Relaxed surfaces of Sc2Zr2O7 (Amm2)

Miller indices refer to the conventional cell with roughly a = 3.4 Å, b = 7.4 Å, c = 10.2 Å. A slab's termination, or an adsorbate's site, needn't be the most stable one. Unless it was free, the lattice is the bulk crystal's, which may come from another functional.

A (011) slab (14 O, 4 Sc and 4 Zr atoms), relaxed in r2SCAN with the first 9 atoms held:
22
Lattice="3.3784 0 0 0 6.3083 0 0 0 25.6481" pbc="T T F"
O 1.689 3.08 10.535
Sc 1.689 1.156 11.432
Zr 0 4.119 11.395
O 1.689 5.385 11.665
O 0 2.075 12.113
O 1.689 0.858 13.535
O 0 4.191 13.681
Zr 0 1.983 14.278
Sc 1.689 5.33 14.524
O 1.689 5.507 7.421
O 0 2.312 7.933
Zr 0 0.198 8.263
Sc 1.689 3.536 8.475
O 0 4.69 9.393
O 1.689 0.685 9.52
O 0 0.154 15.444
O 1.689 2.551 15.508
O 1.689 4.899 16.583
Zr 0 5.887 17.37
Sc 1.689 2.978 17.49
O 1.689 0.848 17.943
O 0 3.841 18.205

A (010) slab (21 O, 6 Sc and 6 Zr atoms), relaxed in r2SCAN:
33
Lattice="3.3784 0 0 0 10.1379 0 0 0 26.4314" pbc="T T F"
O 1.689 7.501 7.437
Zr 0 8.667 7.734
O 1.689 10.077 7.931
O 0 2.445 9.326
Sc 1.689 1.408 9.427
O 0 8.052 9.542
O 0 5.324 9.64
Sc 1.689 6.46 9.73
O 1.689 10.075 10.869
Zr 0 3.783 11.084
O 1.689 2.508 11.277
O 1.689 7.611 11.418
Zr 0 8.944 11.504
O 1.689 5.04 11.699
O 0 0.171 13.216
Sc 1.689 1.75 13.216
O 0 3.044 13.216
Sc 1.689 6.48 13.216
O 0 7.65 13.216
O 1.689 5.04 14.732
Zr 0 8.944 14.927
O 1.689 7.611 15.013
O 1.689 2.508 15.154
Zr 0 3.783 15.347
O 1.689 10.075 15.562
Sc 1.689 6.46 16.702
O 0 5.324 16.792
O 0 8.052 16.89
Sc 1.689 1.408 17.004
O 0 2.445 17.105
O 1.689 10.077 18.5
Zr 0 8.667 18.698
O 1.689 7.501 18.995

A (031) slab (35 O, 10 Sc and 10 Zr atoms), relaxed in r2SCAN with the first 23 atoms held:
55
Lattice="3.3784 0 0 0 15.6636 0 0 0 28.7813" pbc="T T F"
O 0 7.833 11.895
O 1.689 1.931 12.361
Zr 0 3.256 12.613
Sc 1.689 11.238 12.736
O 0 12.349 13.011
O 1.689 4.271 13.417
O 1.689 6.847 13.597
O 0 14.906 13.642
O 1.689 9.41 13.752
Sc 1.689 0.618 13.982
Zr 0 8.138 13.99
O 0 2.012 14.326
O 1.689 11.773 14.791
Zr 0 13.099 15.044
Sc 1.689 5.417 15.167
O 0 6.528 15.441
O 1.689 14.113 15.847
O 1.689 1.026 16.027
O 0 9.084 16.072
O 1.689 3.588 16.182
Zr 0 2.316 16.421
Sc 1.689 10.46 16.412
O 0 11.854 16.756
O 1.689 13.889 7.085
Zr 0 14.666 7.908
O 1.689 0.305 8.602
O 0 10.654 8.972
O 0 13.404 9.433
Sc 1.689 11.729 9.45
O 1.689 7.746 9.751
Zr 0 8.882 10.146
Sc 1.689 1.437 10.307
O 0 2.454 10.506
O 1.689 10.135 10.973
O 1.689 12.676 11.243
O 1.689 15.202 11.317
O 0 5.148 11.497
Sc 1.689 6.298 11.593
Zr 0 13.975 11.56
O 1.689 6.062 17.201
Zr 0 7.367 17.434
Sc 1.689 15.3 17.557
O 0 0.59 17.926
O 0 3.464 18.278
O 1.689 8.362 18.294
O 1.689 10.912 18.402
Sc 1.689 4.526 18.477
Zr 0 12.162 18.775
O 1.689 13.482 18.807
O 0 6.027 19.201
Sc 1.689 9.59 20.019
O 0 10.688 20.332
Zr 0 6.414 21.109
O 1.689 7.905 21.122
O 1.689 5.335 21.455

A (113) slab (35 O, 10 Sc and 10 Zr atoms), relaxed in r2SCAN with the first 22 atoms held:
55
Lattice="7.156 0 0 -2.3458 7.8937 0 0 0 26.1141" pbc="T T F"
O 0.117 2.113 11.19
O 3.061 2.356 11.429
Zr 1.467 3.747 11.372
Sc 4.876 3.618 11.6
O 3.257 4.933 11.625
O -0.479 4.876 11.784
O -0.734 7.741 12.054
O 2.981 7.35 12.287
Zr 3.525 0.628 12.561
Sc 6.935 0.657 12.654
O 5.239 1.929 12.77
O 1.712 4.032 13.467
Zr 3.062 5.667 13.649
O 4.656 4.275 13.706
Sc -0.685 5.538 13.877
O 4.852 6.853 13.902
O 1.116 6.796 14.061
O 3.206 1.767 14.33
O -0.234 1.376 14.563
Zr 5.12 2.548 14.838
Sc 1.374 2.577 14.931
O -0.322 3.849 15.047
O 3.308 4.669 7.522
O -0.344 3.19 7.703
Sc 1.316 4.508 8.053
O -0.336 5.753 8.13
Zr 5.153 4.53 8.235
O 5.788 0.257 9.063
O 1.535 0.468 9.115
Zr -0.112 1.724 9.154
O 1.756 3.016 9.31
Sc 3.254 1.65 9.521
O 4.953 2.961 9.574
O 4.881 5.778 9.83
O 1.37 5.396 9.953
Zr -0.388 6.607 10.167
Sc 3.002 6.606 10.311
O 1.308 7.863 10.513
O 3.202 6.041 15.855
Zr 4.641 7.608 16.01
O -0.922 6.183 16.096
O 1.674 0.869 16.167
O 5.049 0.916 16.273
Sc 1.022 7.395 16.381
O 1.544 3.349 16.735
O 4.714 3.625 16.684
Zr -0.294 4.432 17.04
Sc 2.919 4.617 17.433
O 1.181 5.703 17.631
O 0.04 0.184 17.992
Zr 1.506 1.608 18.05
Sc 4.753 2.037 18.064
O 3.233 0.567 18.182
O -0.479 2.887 18.376
O 3.116 3.101 18.747
